Relaxed crystal structures

Sr2VO4Br (Pbcm), relaxed in r2SCAN:
{"group": "Pbcm", "cell": {"a": 6.514, "b": 7.53, "c": 11.593}, "sites": [["Sr", "4c", 0.1175, 0.25, 0], ["Sr", "4d", 0.3844, 0.5338, 0.25], ["V", "4c", 0.6185, 0.25, 0], ["O", "8e", 0.2246, 0.575, 0.0299], ["O", "8e", 0.4596, 0.228, 0.6178], ["Br", "4d", 0.0636, 0.8785, 0.25]]}

Mg2VO4Br (Pbcm), relaxed in r2SCAN:
{"group": "Pbcm", "cell": {"a": 7.491, "b": 6.056, "c": 10.929}, "sites": [["Mg", "4c", 0.055, 0.25, 0], ["Mg", "4d", 0.4638, 0.4648, 0.25], ["V", "4c", 0.6777, 0.25, 0], ["O", "8e", 0.1762, 0.5378, -0.0106], ["O", "8e", 0.5489, 0.2751, 0.6296], ["Br", "4d", -0.1438, 0.7807, 0.25]]}

Sr2NbO4Cl (Pbcm), relaxed in r2SCAN:
{"group": "Pbcm", "cell": {"a": 6.758, "b": 7.574, "c": 11.788}, "sites": [["Sr", "4c", 0.1166, 0.25, 0], ["Sr", "4d", 0.3549, 0.5208, 0.25], ["Nb", "4c", 0.6216, 0.25, 0], ["O", "8e", 0.2123, 0.563, 0.0315], ["O", "8e", 0.4574, 0.2335, 0.6249], ["Cl", "4d", 0.0289, 0.8124, 0.25]]}

Ca2NbO4Br (Pbcm), relaxed in r2SCAN:
{"group": "Pbcm", "cell": {"a": 6.475, "b": 7.217, "c": 11.552}, "sites": [["Ca", "4c", 0.112, 0.25, 0], ["Ca", "4d", 0.3748, 0.5118, 0.25], ["Nb", "4c", 0.6167, 0.25, 0], ["O", "8e", 0.21, 0.554, 0.0298], ["O", "8e", 0.4436, 0.2422, 0.6277], ["Br", "4d", 0.0678, 0.843, 0.25]]}

Ca2VO4Br (Pbcm), relaxed in r2SCAN:
{"group": "Pbcm", "cell": {"a": 6.252, "b": 7.169, "c": 11.228}, "sites": [["Ca", "4c", 0.1174, 0.25, 0], ["Ca", "4d", 0.3843, 0.5265, 0.25], ["V", "4c", 0.6196, 0.25, 0], ["O", "8e", 0.2165, 0.566, 0.0269], ["O", "8e", 0.4544, 0.2344, 0.6224], ["Br", "4d", 0.0526, 0.8535, 0.25]]}

Mg2VO4Cl (Pbcm), relaxed in r2SCAN:
{"group": "Pbcm", "cell": {"a": 7.413, "b": 6.009, "c": 10.653}, "sites": [["Mg", "4c", 0.056, 0.25, 0], ["Mg", "4d", 0.4425, 0.4363, 0.25], ["V", "4c", 0.6749, 0.25, 0], ["O", "8e", 0.1771, 0.5383, -0.0215], ["O", "8e", 0.5421, 0.2992, 0.6289], ["Cl", "4d", -0.1327, 0.8109, 0.25]]}

Sr2VO4Cl (Pbcm), relaxed in r2SCAN:
{"group": "Pbcm", "cell": {"a": 6.554, "b": 7.505, "c": 11.494}, "sites": [["Sr", "4c", 0.1243, 0.25, 0], ["Sr", "4d", 0.364, 0.5335, 0.25], ["V", "4c", 0.6271, 0.25, 0], ["O", "8e", 0.2169, 0.5738, 0.0293], ["O", "8e", 0.4715, 0.2259, 0.6189], ["Cl", "4d", 0.0123, 0.8119, 0.25]]}

Ca2NbO4Cl (Pbcm), relaxed in r2SCAN:
{"group": "Pbcm", "cell": {"a": 6.491, "b": 7.195, "c": 11.372}, "sites": [["Ca", "4c", 0.1119, 0.25, 0], ["Ca", "4d", 0.3496, 0.5114, 0.25], ["Nb", "4c", 0.6192, 0.25, 0], ["O", "8e", 0.2064, 0.5542, 0.0316], ["O", "8e", 0.4484, 0.239, 0.6292], ["Cl", "4d", 0.0377, 0.8105, 0.25]]}
